Relaxed crystal structures

Ti2SiN4 (P-42m), relaxed in r2SCAN:
{"group": "P-42m", "cell": {"a": 4.562, "c": 4.108}, "sites": [["Ti", "2e", 0.5, 0, 0], ["Si", "1b", 0.5, 0.5, 0.5], ["N", "4n", 0.2786, 0.2786, 0.2525]]}

Ti2SiN4 (Pnma), relaxed in r2SCAN:
{"group": "Pbnm", "cell": {"a": 4.811, "b": 10.125, "c": 5.942}, "sites": [["Ti", "4a", 0, 0, 0], ["Ti", "4c", 0.9756, 0.2776, 0.25], ["Si", "4c", 0.4292, 0.0946, 0.25], ["N", "4c", 0.7809, 0.0916, 0.25], ["N", "4c", 0.2346, 0.4383, 0.25], ["N", "8d", 0.2633, 0.1646, 0.019]]}

Ti2SiN4 (P21/m), relaxed in r2SCAN:
{"group": "P2_1/m", "cell": {"a": 5.14, "b": 2.961, "c": 19.354, "beta": 91.68}, "sites": [["Ti", "2e", 0.2343, 0.25, -0.0081], ["N", "2e", 0.1132, 0.75, 0.0502], ["N", "2e", 0.5637, 0.25, 0.0653], ["Ti", "2e", 0.4123, 0.75, 0.1247], ["N", "2e", 0.7031, 0.75, 0.1955], ["N", "2e", 0.2365, 0.25, 0.1858], ["Ti", "2e", 0.0438, 0.75, 0.2419], ["Ti", "2e", 0.5582, 0.25, 0.2558], ["N", "2e", 0.3849, 0.75, 0.3074], ["N", "2e", 0.9058, 0.25, 0.3047], ["Si", "2e", 0.4032, 0.75, 0.3963], ["Si", "2e", 0.9078, 0.25, 0.3955], ["N", "2e", 0.0736, 0.75, 0.4215], ["N", "2e", 0.5765, 0.25, 0.4201]]}

Ti2SiN4 (Pmma), relaxed in r2SCAN:
{"group": "Pmma", "cell": {"a": 5.733, "b": 2.947, "c": 8.298}, "sites": [["N", "2e", 0.25, 0, 0.024], ["Si", "2f", 0.25, 0.5, 0.1365], ["N", "4j", 0.5066, 0.5, 0.2502], ["Ti", "2e", 0.25, 0, 0.7889], ["Ti", "2d", 0, 0.5, 0.5], ["N", "2e", 0.25, 0, 0.5128]]}

Ti2SiN4 (Cmmm), relaxed in r2SCAN:
{"group": "Cmmm", "cell": {"a": 16.597, "b": 5.738, "c": 2.943}, "sites": [["N", "2a", 0, 0, 0], ["N", "2b", 0.5, 0, 0], ["Ti", "4j", 0, 0.2566, 0.5], ["Ti", "4g", 0.1468, 0, 0], ["N", "4g", 0.263, 0, 0], ["Si", "4h", 0.3195, 0, 0.5], ["N", "8q", 0.1255, 0.2399, 0.5]]}

Ti2SiN4 (P-4m2), relaxed in r2SCAN:
{"group": "P-4m2", "cell": {"a": 2.905, "c": 8.305}, "sites": [["Si", "1a", 0, 0, 0], ["N", "2g", 0, 0.5, 0.1156], ["Ti", "2g", 0, 0.5, 0.3476], ["N", "2g", 0, 0.5, 0.6224]]}

Ti2SiN4 (Imma), relaxed in r2SCAN:
{"group": "Imma", "cell": {"a": 5.786, "b": 11.676, "c": 8.272}, "sites": [["Ti", "4a", 0, 0, 0], ["Ti", "4e", 0, 0.25, 0.958], ["Ti", "8g", 0.25, 0.1248, 0.25], ["Si", "8h", 0, 0.1214, 0.6186], ["N", "4e", 0, 0.25, 0.2327], ["N", "4e", 0, 0.25, 0.7262], ["N", "8h", 0, 1.0019, 0.2524], ["N", "16j", 0.2464, 0.1234, 0.9994]]}

Ti2SiN4 (C2/m), relaxed in r2SCAN:
{"group": "C2/m", "cell": {"a": 5.084, "b": 8.967, "c": 19.375, "beta": 90.82}, "sites": [["Ti", "4g", 0, 0.344, 0], ["N", "4i", 0.3145, 0, 0.0605], ["N", "8j", 0.3262, 0.305, 0.063], ["Ti", "8j", 0.6459, 0.3403, 0.1179], ["N", "4i", 0.0002, 0, 0.1884], ["N", "8j", 0.975, 0.3246, 0.1907], ["Ti", "4i", 0.3126, 0, 0.2505], ["Ti", "8j", 0.3047, 0.3332, 0.2477], ["N", "4i", 0.6579, 0, 0.306], ["N", "8j", 0.6559, 0.3335, 0.3063], ["Si", "4i", 0.6596, 0, 0.396], ["Si", "8j", 0.6591, 0.3333, 0.396], ["N", "4i", 0.3261, 0, 0.4208], ["N", "8j", 0.3256, 0.3334, 0.4209]]}

Ti2SiN4 (P21/c), relaxed in r2SCAN:
{"group": "P2_1/c", "cell": {"a": 20.997, "b": 5.915, "c": 5.122, "beta": 84.47}, "sites": [["N", "4e", 0, 0.125, 0.25], ["Ti", "4e", 0.0593, 0.125, 0.5604], ["Ti", "4e", 0.0593, 0.625, 0.5604], ["N", "4e", 0.1178, 0.125, 0.8705], ["N", "4e", 0.1178, 0.625, 0.8705], ["Ti", "4e", 0.1772, 0.125, 0.1802], ["Ti", "4e", 0.1771, 0.625, 0.1801], ["N", "4e", 0.2303, 0.125, 0.4929], ["N", "4e", 0.2303, 0.625, 0.4929], ["Si", "4e", 0.3136, 0.125, 0.4601], ["Si", "4e", 0.3135, 0.625, 0.46], ["N", "4e", 0.3365, 0.125, 0.7844], ["N", "4e", 0.3365, 0.6251, 0.7843], ["N", "4e", 0.4972, 0.0387, 0.0973]]}

Ti2SiN4 (Pm), relaxed in r2SCAN:
{"group": "Pm", "cell": {"a": 5.113, "b": 2.958, "c": 40.841, "beta": 92.48}, "sites": [["N", "1a", 0, 0, 0], ["N", "1b", 0.5009, 0.5, -0.0011], ["Si", "1a", 0.3399, 0, 0.0111], ["Si", "1b", 0.8364, 0.5, 0.0117], ["N", "1a", 0.3607, 0, 0.0534], ["N", "1b", 0.8456, 0.5, 0.0546], ["Ti", "1a", 0.7015, 0, 0.0843], ["Ti", "1b", 0.1897, 0.5, 0.0787], ["N", "1a", 0.0512, 0, 0.1075], ["N", "1b", 0.5194, 0.5, 0.1111], ["Ti", "1a", 0.3476, 0, 0.1392], ["N", "1a", 0.6795, 0, 0.1745], ["N", "1b", 0.2042, 0.5, 0.1707], ["Ti", "1a", 0.0277, 0, 0.1969], ["Ti", "1b", 0.544, 0.5, 0.1998], ["N", "1a", 0.3736, 0, 0.2308], ["N", "1b", 0.8806, 0.5, 0.2302], ["Ti", "1a", 0.7214, 0, 0.261], ["Ti", "1b", 0.219, 0.5, 0.2605], ["N", "1a", 0.0634, 0, 0.288], ["N", "1b", 0.5641, 0.5, 0.288], ["Si", "1a", 0.0788, 0, 0.3306], ["Si", "1b", 0.5788, 0.5, 0.3306], ["N", "1a", 0.4164, 0, 0.3424], ["N", "1b", 0.9164, 0.5, 0.3424], ["N", "1a", 0.7849, 0, 0.4266], ["N", "1b", 0.2848, 0.5, 0.4266], ["Si", "1a", 0.1224, 0, 0.4383], ["Si", "1b", 0.6225, 0.5, 0.4384], ["N", "1a", 0.1378, 0, 0.481], ["N", "1b", 0.6374, 0.5, 0.481], ["Ti", "1a", 0.4808, 0, 0.508], ["Ti", "1b", 0.9829, 0.5, 0.5083], ["N", "1a", 0.8275, 0, 0.5383], ["N", "1b", 0.3212, 0.5, 0.5388], ["Ti", "1a", 0.1738, 0, 0.5717], ["Ti", "1b", 0.6592, 0.5, 0.5687], ["N", "1a", 0.5229, 0, 0.595], ["N", "1b", 0.9973, 0.5, 0.5983], ["Ti", "1a", 0.8395, 0, 0.6281], ["N", "1a", 1.1561, 0, 0.6613], ["N", "1b", 0.6817, 0.5, 0.658], ["Ti", "1a", 0.5052, 0, 0.6846], ["Ti", "1b", 1.0198, 0.5, 0.6876], ["N", "1a", 0.8515, 0, 0.718], ["N", "1b", 0.3578, 0.5, 0.7175], ["Ti", "1a", 0.1981, 0, 0.7483], ["Ti", "1b", 0.6961, 0.5, 0.7479], ["N", "1a", 0.5412, 0, 0.7752], ["N", "1b", 1.0415, 0.5, 0.7753], ["Si", "1a", 0.5566, 0, 0.8179], ["Si", "1b", 1.0564, 0.5, 0.818], ["N", "1a", 0.8938, 0, 0.8297], ["N", "1b", 0.3943, 0.5, 0.8297], ["N", "1a", 0.3621, 0, 0.9088], ["N", "1a", 0.5614, 0, 0.9196]]}

Ti2SiN4 (R-3), relaxed in r2SCAN:
{"group": "R-3", "cell": {"a": 13.807, "c": 9.581}, "sites": [["Ti", "18f", 0.0261, 0.2082, 0.0855], ["Ti", "18f", 0.0272, 0.2213, 0.4192], ["Si", "18f", 0.2142, 0.1912, 0.2527], ["N", "18f", 0.105, 0.2192, 0.2573], ["N", "18f", 0.3332, 0.3222, 0.2483], ["N", "18f", 0.2149, 0.1208, 0.4038], ["N", "18f", 0.1981, 0.1189, 0.0982]]}

Ti2SiN4 (Pbam), relaxed in r2SCAN:
{"group": "Pbam", "cell": {"a": 5.013, "b": 8.588, "c": 2.915}, "sites": [["Si", "2a", 0, 0, 0], ["Ti", "4h", 0.0694, 0.3262, 0.5], ["N", "4h", 0.2408, 0.0463, 0.5], ["N", "4g", 0.3663, 0.3031, 0]]}

Ti2SiN4 (Pmma), relaxed in r2SCAN+rVV10:
{"group": "Pmma", "cell": {"a": 5.725, "b": 2.943, "c": 8.281}, "sites": [["N", "2e", 0.25, 0, 0.0237], ["Si", "2f", 0.25, 0.5, 0.1363], ["N", "4j", 0.5066, 0.5, 0.2503], ["Ti", "2e", 0.25, 0, 0.7884], ["Ti", "2d", 0, 0.5, 0.5], ["N", "2e", 0.25, 0, 0.5127]]}

Ti2SiN4 (P21/c), relaxed in r2SCAN+rVV10:
{"group": "P2_1/c", "cell": {"a": 20.344, "b": 5.906, "c": 5.114, "beta": 84.53}, "sites": [["N", "4e", 0, 0.125, 0.25], ["Ti", "4e", 0.0611, 0.125, 0.5606], ["Ti", "4e", 0.0611, 0.625, 0.5606], ["N", "4e", 0.1214, 0.125, 0.871], ["N", "4e", 0.1214, 0.625, 0.871], ["Ti", "4e", 0.1825, 0.125, 0.181], ["Ti", "4e", 0.1825, 0.625, 0.1809], ["N", "4e", 0.2374, 0.125, 0.4939], ["N", "4e", 0.2373, 0.6249, 0.4939], ["Si", "4e", 0.3233, 0.1249, 0.4615], ["Si", "4e", 0.3232, 0.625, 0.4614], ["N", "4e", 0.347, 0.1251, 0.7858], ["N", "4e", 0.3469, 0.6252, 0.7859], ["N", "4e", 0.4998, 0.0449, 0.0936]]}
